Relaxed structures from a DFT study of Pd on Rh's site at the coherent twin boundary on (111) in Rh (Fm-3m)

They can include metastable forms and reference structures, such as a clean host or a free molecule. Learned potentials proposed many of the starting structures, and made any amorphous part.

A guest at one site (PdRh191), relaxed in r2SCAN:
192
Lattice="8.0634 -4.6554 0 0 9.3109 0 0 0 35.1183" pbc="T T T"
Rh 4.032 -2.328 -0.002
Rh 6.71 -2.312 -0.002
Pd 0 0 -0.002
Rh 2.706 0 -0.002
Rh 5.376 0 -0.002
Rh 1.353 2.343 -0.002
Rh 4.032 2.328 -0.002
Rh 6.71 2.312 -0.002
Rh 0 4.655 -0.002
Rh 2.688 4.655 -0.002
Rh 5.357 4.655 -0.002
Rh 1.353 6.967 -0.002
Rh 5.38 -3.106 2.192
Rh 1.354 -0.782 2.213
Rh 4.033 -0.778 2.196
Rh 6.72 -0.773 2.196
Rh 2.683 1.549 2.192
Rh 0 1.564 2.213
Rh 5.373 1.551 2.196
Rh 1.343 3.882 2.196
Rh 4.03 3.878 2.196
Rh 6.709 3.874 2.213
Rh 0 6.213 2.192
Rh 2.69 6.207 2.196
Rh 6.719 -3.879 4.395
Rh 2.687 -1.551 4.392
Rh 5.377 -1.552 4.392
Rh 1.345 0.776 4.395
Rh 4.031 0.775 4.392
Rh 6.719 0.777 4.392
Rh 0 3.103 4.392
Rh 2.687 3.104 4.392
Rh 5.377 3.104 4.392
Rh 1.345 5.432 4.392
Rh 4.032 5.43 4.392
Rh 0 7.758 4.395
Rh 4.03 -2.327 6.576
Rh 6.719 -2.327 6.581
Rh 0 0 6.581
Rh 2.689 0.001 6.581
Rh 5.376 0 6.58
Rh 1.345 2.328 6.581
Rh 4.033 2.329 6.576
Rh 6.72 2.327 6.581
Rh 0 4.654 6.576
Rh 2.688 4.655 6.58
Rh 5.375 4.656 6.581
Rh 1.344 6.982 6.581
Rh 5.376 -3.104 8.78
Rh 1.344 -0.776 8.78
Rh 4.032 -0.776 8.779
Rh 6.72 -0.775 8.779
Rh 0 1.552 8.78
Rh 2.687 1.551 8.78
Rh 5.375 1.552 8.779
Rh 1.344 3.88 8.779
Rh 4.031 3.879 8.779
Rh 6.72 3.88 8.78
Rh 0 6.208 8.78
Rh 2.688 6.207 8.779
Rh 4.032 -2.328 10.979
Rh 6.72 -2.328 10.98
Rh 0 0 10.979
Rh 2.688 0 10.98
Rh 5.376 0 10.978
Rh 1.344 2.328 10.98
Rh 4.032 2.328 10.979
Rh 6.719 2.328 10.98
Rh 0 4.656 10.979
Rh 2.688 4.655 10.978
Rh 5.376 4.655 10.98
Rh 1.344 6.983 10.98
Rh 6.72 -3.88 13.166
Rh 2.688 -1.552 13.166
Rh 5.376 -1.552 13.166
Rh 1.344 0.776 13.166
Rh 4.032 0.776 13.166
Rh 6.719 0.776 13.166
Rh 0 3.104 13.166
Rh 2.688 3.104 13.166
Rh 5.376 3.104 13.166
Rh 1.344 5.431 13.166
Rh 4.032 5.431 13.166
Rh 0 7.759 13.166
Rh 5.376 -3.104 15.362
Rh 1.344 -0.776 15.362
Rh 4.032 -0.776 15.362
Rh 6.72 -0.776 15.362
Rh 0 1.552 15.362
Rh 2.688 1.552 15.362
Rh 5.376 1.552 15.362
Rh 1.344 3.88 15.362
Rh 4.032 3.879 15.362
Rh 6.719 3.879 15.362
Rh 0 6.207 15.362
Rh 2.688 6.207 15.362
Rh 4.032 -2.328 17.557
Rh 6.72 -2.328 17.557
Rh 0 0 17.557
Rh 2.688 0 17.557
Rh 5.376 0 17.557
Rh 1.344 2.328 17.557
Rh 4.032 2.328 17.557
Rh 6.72 2.328 17.557
Rh 0 4.655 17.557
Rh 2.688 4.655 17.557
Rh 5.376 4.655 17.557
Rh 1.344 6.983 17.557
Rh 6.719 -3.879 19.752
Rh 2.688 -1.552 19.752
Rh 5.376 -1.552 19.752
Rh 1.344 0.776 19.752
Rh 4.032 0.776 19.752
Rh 6.72 0.776 19.752
Rh 0 3.104 19.752
Rh 2.688 3.104 19.752
Rh 5.376 3.104 19.752
Rh 1.344 5.431 19.752
Rh 4.032 5.431 19.752
Rh 0 7.759 19.752
Rh 5.376 -3.104 21.948
Rh 1.344 -0.776 21.948
Rh 4.032 -0.776 21.948
Rh 6.719 -0.776 21.948
Rh 0 1.552 21.948
Rh 2.688 1.552 21.948
Rh 5.376 1.552 21.948
Rh 1.344 3.88 21.948
Rh 4.032 3.88 21.948
Rh 6.72 3.88 21.948
Rh 0 6.207 21.948
Rh 2.688 6.207 21.948
Rh 4.032 -2.328 24.135
Rh 6.719 -2.328 24.134
Rh 0 0 24.134
Rh 2.688 0 24.134
Rh 5.376 0 24.135
Rh 1.344 2.328 24.134
Rh 4.032 2.328 24.135
Rh 6.72 2.328 24.134
Rh 0 4.655 24.135
Rh 2.688 4.655 24.135
Rh 5.376 4.656 24.134
Rh 1.344 6.983 24.134
Rh 6.72 -3.88 26.334
Rh 2.687 -1.551 26.333
Rh 5.375 -1.552 26.335
Rh 1.344 0.776 26.334
Rh 4.032 0.776 26.335
Rh 6.72 0.775 26.335
Rh 0 3.103 26.333
Rh 2.688 3.104 26.335
Rh 5.376 3.104 26.333
Rh 1.344 5.431 26.335
Rh 4.031 5.432 26.335
Rh 0 7.759 26.334
Rh 4.033 -2.329 28.538
Rh 6.72 -2.327 28.533
Rh 0 0 28.533
Rh 2.689 -0.001 28.533
Rh 5.376 0 28.534
Rh 1.344 2.329 28.533
Rh 4.03 2.327 28.538
Rh 6.719 2.327 28.533
Rh 0 4.657 28.538
Rh 2.688 4.655 28.534
Rh 5.375 4.655 28.533
Rh 1.345 6.983 28.533
Rh 5.377 -3.104 30.722
Rh 1.345 -0.776 30.718
Rh 4.031 -0.775 30.722
Rh 6.719 -0.777 30.722
Rh 0 1.553 30.718
Rh 2.687 1.551 30.722
Rh 5.377 1.552 30.722
Rh 1.345 3.879 30.722
Rh 4.032 3.88 30.722
Rh 6.719 3.879 30.718
Rh 0 6.208 30.722
Rh 2.687 6.207 30.722
Rh 6.709 -3.874 32.901
Rh 5.373 -1.551 32.918
Rh 2.683 -1.549 32.922
Rh 1.354 0.782 32.901
Rh 4.033 0.778 32.918
Rh 6.72 0.773 32.918
Rh 0 3.098 32.922
Rh 2.69 3.104 32.918
Rh 5.38 3.106 32.922
Rh 1.343 5.429 32.918
Rh 4.03 5.433 32.918
Rh 0 7.747 32.901
